Relaxed structures: R-3m GeSb2Te4(0001) on Fd-3m Si(100)

7 cells of GeSb2Te4(0001) on 8 of Si(100), with [10-10] along [011]; the film is strained by +4.1% and +3.0% in the plane and −4.3% along its normal. The learned potential PET-MAD placed the film on the substrate, for up to three pairs of terminations. DFT then relaxed up to 6 Å on each side of the interface, with the rest of the substrate held and the rest of the film rigid, and the same atoms of each slab alone.

The interface (14 Ge, 16 H, 28 Sb, 136 Si and 56 Te atoms), relaxed in r2SCAN+rVV10:
250
Lattice="-7.6806 0 0 -3.8403 -15.3612 0 0 0 64" pbc="T T F"
H -9.598 -13.702 7.422
H -5.758 -13.702 7.422
H -9.598 -9.861 7.422
H -5.758 -9.861 7.422
H -5.758 -6.021 7.422
H -1.918 -6.021 7.422
H -5.758 -2.181 7.422
H -1.918 -2.181 7.422
H -9.606 -11.671 8.572
H -5.766 -11.671 8.572
H -9.606 -7.83 8.572
H -5.766 -7.83 8.572
H -5.766 -3.99 8.572
H -1.926 -3.99 8.572
H -5.766 -0.15 8.572
H -1.926 -0.15 8.572
Si -9.601 -13.138 8.795
Si -5.761 -13.138 8.795
Si -9.601 -9.298 8.795
Si -5.761 -9.298 8.795
Si -5.761 -5.457 8.795
Si -1.92 -5.457 8.795
Si -5.761 -1.617 8.795
Si -1.92 -1.617 8.795
Si -7.682 -13.466 10.087
Si -3.842 -13.466 10.087
Si -7.682 -9.625 10.087
Si -3.842 -9.625 10.087
Si -7.682 -5.785 10.087
Si -3.842 -5.785 10.087
Si -7.682 -1.945 10.087
Si -3.842 -1.945 10.087
Si -7.68 -11.543 11.443
Si -3.84 -11.543 11.443
Si -7.68 -7.703 11.443
Si -3.84 -7.703 11.443
Si -7.68 -3.863 11.443
Si -3.84 -3.863 11.443
Si -7.68 -0.022 11.443
Si -3.84 -0.022 11.443
Si -9.601 -15.359 12.799
Si -5.761 -15.359 12.799
Si -9.601 -11.519 12.799
Si -5.761 -11.519 12.799
Si -5.761 -7.679 12.799
Si -1.921 -7.679 12.799
Si -5.761 -3.838 12.799
Si -1.921 -3.838 12.799
Si -9.601 -13.441 14.154
Si -5.76 -13.441 14.154
Si -9.601 -9.601 14.154
Si -5.76 -9.601 14.154
Si -5.76 -5.76 14.154
Si -1.92 -5.76 14.154
Si -5.76 -1.92 14.154
Si -1.92 -1.92 14.154
Si -7.681 -13.441 15.511
Si -3.84 -13.441 15.511
Si -7.681 -9.601 15.511
Si -3.84 -9.601 15.511
Si -7.681 -5.76 15.511
Si -3.84 -5.76 15.511
Si -7.681 -1.92 15.511
Si -3.84 -1.92 15.511
Si -7.681 -11.521 16.869
Si -3.84 -11.521 16.869
Si -7.681 -7.681 16.869
Si -3.84 -7.681 16.869
Si -7.681 -3.84 16.869
Si -3.84 -3.84 16.869
Si -3.84 0 16.869
Si 0 0 16.869
Si -9.601 -11.521 18.227
Si -5.76 -11.521 18.227
Si -5.76 -7.681 18.227
Si -1.92 -7.681 18.227
Si -5.76 -3.84 18.227
Si -1.92 -3.84 18.227
Si -5.76 0 18.227
Si -1.92 0 18.227
Si -9.601 -13.441 19.585
Si -5.76 -13.441 19.585
Si -9.601 -9.601 19.585
Si -5.76 -9.601 19.585
Si -5.76 -5.76 19.585
Si -1.92 -5.76 19.585
Si -5.76 -1.92 19.585
Si -1.92 -1.92 19.585
Si -7.681 -13.441 20.942
Si -3.84 -13.441 20.942
Si -7.681 -9.601 20.942
Si -3.84 -9.601 20.942
Si -7.681 -5.76 20.942
Si -3.84 -5.76 20.942
Si -7.681 -1.92 20.942
Si -3.84 -1.92 20.942
Si -7.681 -11.521 22.3
Si -3.84 -11.521 22.3
Si -7.681 -7.681 22.3
Si -3.84 -7.681 22.3
Si -7.681 -3.84 22.3
Si -3.84 -3.84 22.3
Si -3.84 0 22.3
Si 0 0 22.3
Si -9.601 -11.521 23.658
Si -5.76 -11.521 23.658
Si -5.76 -7.681 23.658
Si -1.92 -7.681 23.658
Si -5.76 -3.84 23.658
Si -1.92 -3.84 23.658
Si -5.76 0 23.658
Si -1.92 0 23.658
Si -9.601 -13.441 25.016
Si -5.76 -13.441 25.016
Si -9.601 -9.601 25.016
Si -5.76 -9.601 25.016
Si -5.76 -5.76 25.016
Si -1.92 -5.76 25.016
Si -5.76 -1.92 25.016
Si -1.92 -1.92 25.016
Si -7.688 -13.441 26.349
Si -7.688 -9.603 26.35
Si -7.679 -5.74 26.337
Si -3.838 -1.944 26.337
Si -3.832 -13.392 26.421
Si -3.833 -9.65 26.421
Si -3.836 -5.814 26.406
Si -7.677 -1.871 26.407
Si -7.726 -11.523 27.697
Si -7.672 -7.654 27.658
Si -7.666 -3.838 27.703
Si -3.824 -3.847 27.703
Si -3.834 -0.029 27.656
Si -3.825 -15.296 27.798
Si -3.822 -7.748 27.8
Si -3.826 -11.521 27.904
Si -9.517 -15.303 29.097
Si -5.817 -15.27 29.079
Si -5.871 -11.524 29.122
Si -5.814 -7.777 29.08
Si -9.513 -7.743 29.1
Si -5.742 -3.861 29.059
Si -1.902 -3.822 29.062
Si -9.516 -11.523 29.259
Si -5.724 -5.824 30.338
Si -1.888 -1.859 30.342
Si -6.469 -13.412 30.393
Si -6.464 -9.637 30.393
Si -1.903 -5.772 30.358
Si -5.746 -1.913 30.355
Si -8.878 -13.482 30.469
Si -8.872 -9.566 30.469
Te -3.812 -6.055 32.006
Te -7.639 -5.548 31.992
Te -3.808 -2.144 31.992
Te -7.652 -1.629 32.007
Te -5.368 -13.58 32.629
Te -5.335 -9.499 32.62
Sb -9.716 -13.96 32.91
Sb -9.695 -9.089 32.915
Te -8.956 -11.529 34.154
Sb -7.53 -7.647 34.293
Sb -3.717 -0.055 34.293
Sb -6.04 -11.529 34.739
Sb -1.906 -5.594 35.032
Sb -5.765 -2.123 35.04
Te -7.426 -13.701 36.679
Te -7.411 -9.361 36.677
Te -3.584 -7.109 36.696
Te -7.427 -0.59 36.703
Te -3.706 -11.533 36.847
Te -7.485 -4.901 36.778
Te -3.646 -2.806 36.77
Ge -4.897 -13.708 38.318
Ge -8.737 -11.514 38.318
Ge -4.897 -9.319 38.318
Ge -8.737 -7.125 38.318
Ge -4.897 -4.931 38.318
Ge -1.057 -2.736 38.318
Ge -4.897 -0.542 38.318
Te -10.009 -13.728 39.97
Te -6.169 -11.534 39.97
Te -10.009 -9.339 39.97
Te -6.169 -7.145 39.97
Te -2.328 -4.95 39.97
Te -6.169 -2.756 39.97
Te -2.328 -0.562 39.97
Sb -7.461 -13.716 41.9
Sb -3.621 -11.521 41.9
Sb -7.461 -9.327 41.9
Sb -3.621 -7.133 41.9
Sb -7.461 -4.938 41.9
Sb -3.621 -2.744 41.9
Sb -7.461 -0.549 41.9
Te -4.899 -13.726 43.523
Te -8.739 -11.532 43.523
Te -4.899 -9.337 43.523
Te -8.739 -7.143 43.523
Te -4.899 -4.948 43.523
Te -1.058 -2.754 43.523
Te -4.899 -0.559 43.523
Te -10.001 -13.727 46.258
Te -6.161 -11.532 46.258
Te -10.001 -9.338 46.258
Te -6.161 -7.143 46.258
Te -2.321 -4.949 46.258
Te -6.161 -2.755 46.258
Te -2.321 -0.56 46.258
Sb -7.448 -13.713 47.886
Sb -3.608 -11.519 47.886
Sb -7.448 -9.325 47.886
Sb -3.608 -7.13 47.886
Sb -7.448 -4.936 47.886
Sb -3.608 -2.741 47.886
Sb -7.448 -0.547 47.886
Te -4.889 -13.728 49.813
Te -8.73 -11.534 49.813
Te -4.889 -9.339 49.813
Te -8.73 -7.145 49.813
Te -4.889 -4.95 49.813
Te -1.049 -2.756 49.813
Te -4.889 -0.561 49.813
Ge -10.017 -13.708 51.469
Ge -6.177 -11.514 51.469
Ge -2.337 -9.319 51.469
Ge -6.177 -7.125 51.469
Ge -2.337 -4.931 51.469
Ge -6.177 -2.736 51.469
Ge -2.337 -0.542 51.469
Te -7.459 -13.727 53.104
Te -3.619 -11.533 53.104
Te -7.459 -9.339 53.104
Te -3.619 -7.144 53.104
Te -7.459 -4.95 53.104
Te -3.619 -2.755 53.104
Te -7.459 -0.561 53.104
Sb -4.913 -13.714 55.058
Sb -8.753 -11.519 55.058
Sb -4.913 -9.325 55.058
Sb -8.753 -7.13 55.058
Sb -4.913 -4.936 55.058
Sb -1.073 -2.741 55.058
Sb -4.913 -0.547 55.058
Te -10.035 -13.729 56.685
Te -6.195 -11.534 56.685
Te -2.355 -9.34 56.685
Te -6.195 -7.145 56.685
Te -2.355 -4.951 56.685
Te -6.195 -2.756 56.685
Te -2.355 -0.562 56.685

The strained slab of R-3m GeSb2Te4(0001) alone (14 Ge, 28 Sb and 56 Te atoms), relaxed in r2SCAN+rVV10:
98
Lattice="-7.6806 0 0 -3.8403 -15.3612 0 0 0 38.4" pbc="T T F"
Te -4.583 -13.77 7.414
Te -8.428 -11.578 7.413
Te -4.586 -9.379 7.413
Te -8.426 -7.191 7.414
Te -4.588 -4.989 7.413
Te -0.745 -2.798 7.413
Te -4.586 -0.603 7.414
Sb -9.718 -13.751 9.037
Sb -5.879 -11.556 9.041
Sb -9.722 -9.362 9.041
Sb -5.882 -7.167 9.04
Sb -2.042 -4.972 9.041
Sb -5.88 -2.777 9.035
Sb -2.032 -0.584 9.043
Te -7.157 -13.769 10.989
Te -3.327 -11.576 10.991
Te -7.161 -9.38 10.991
Te -3.323 -7.186 10.991
Te -7.166 -4.992 10.99
Te -3.318 -2.8 10.989
Te -7.17 -0.604 10.989
Ge -4.628 -13.75 12.62
Ge -8.469 -11.556 12.62
Ge -4.628 -9.361 12.62
Ge -8.469 -7.167 12.62
Ge -4.628 -4.972 12.62
Ge -0.788 -2.778 12.62
Ge -4.628 -0.583 12.62
Te -9.741 -13.77 14.272
Te -5.9 -11.575 14.272
Te -9.741 -9.381 14.272
Te -5.9 -7.187 14.272
Te -2.06 -4.992 14.272
Te -5.9 -2.798 14.272
Te -2.06 -0.603 14.272
Sb -7.193 -13.758 16.202
Sb -3.352 -11.563 16.202
Sb -7.193 -9.369 16.202
Sb -3.352 -7.174 16.202
Sb -7.193 -4.98 16.202
Sb -3.352 -2.785 16.202
Sb -7.193 -0.591 16.202
Te -4.63 -13.768 17.825
Te -8.47 -11.573 17.825
Te -4.63 -9.379 17.825
Te -8.47 -7.184 17.825
Te -4.63 -4.99 17.825
Te -0.79 -2.796 17.825
Te -4.63 -0.601 17.825
Te -9.733 -13.768 20.561
Te -5.892 -11.574 20.561
Te -9.733 -9.379 20.561
Te -5.892 -7.185 20.561
Te -2.052 -4.99 20.561
Te -5.892 -2.796 20.561
Te -2.052 -0.602 20.561
Sb -7.18 -13.755 22.188
Sb -3.339 -11.561 22.188
Sb -7.18 -9.366 22.188
Sb -3.339 -7.172 22.188
Sb -7.18 -4.977 22.188
Sb -3.339 -2.783 22.188
Sb -7.18 -0.588 22.188
Te -4.621 -13.77 24.115
Te -8.461 -11.575 24.115
Te -4.621 -9.381 24.115
Te -8.461 -7.186 24.115
Te -4.621 -4.992 24.115
Te -0.78 -2.797 24.115
Te -4.621 -0.603 24.115
Ge -9.749 -13.75 25.771
Ge -5.908 -11.556 25.771
Ge -9.749 -9.361 25.771
Ge -5.908 -7.167 25.771
Ge -2.068 -4.972 25.771
Ge -5.908 -2.778 25.771
Ge -2.068 -0.583 25.771
Te -7.191 -13.769 27.406
Te -3.35 -11.575 27.406
Te -7.191 -9.38 27.406
Te -3.351 -7.186 27.406
Te -7.191 -4.991 27.406
Te -3.35 -2.797 27.406
Te -7.191 -0.602 27.406
Sb -4.644 -13.755 29.36
Sb -8.485 -11.561 29.36
Sb -4.644 -9.367 29.36
Sb -8.485 -7.172 29.36
Sb -4.644 -4.978 29.36
Sb -0.804 -2.783 29.36
Sb -4.644 -0.589 29.36
Te -9.767 -13.77 30.987
Te -5.926 -11.576 30.987
Te -9.767 -9.381 30.987
Te -5.926 -7.187 30.987
Te -2.086 -4.992 30.987
Te -5.926 -2.798 30.987
Te -2.086 -0.603 30.987
